Relaxed crystal structures

Mn4Co11Ge5 (I4/m), relaxed in r2SCAN:
{"group": "I4/m", "cell": {"a": 9.01, "c": 5.703}, "sites": [["Co", "2a", 0, 0, 0], ["Mn", "8h", 0.3994, 0.2009, 0], ["Ge", "2b", 0, 0, 0.5], ["Ge", "8h", 0.1035, 0.3055, 0], ["Co", "16i", 0.1958, 0.0976, 0.2431], ["Co", "4d", 0, 0.5, 0.25]]}
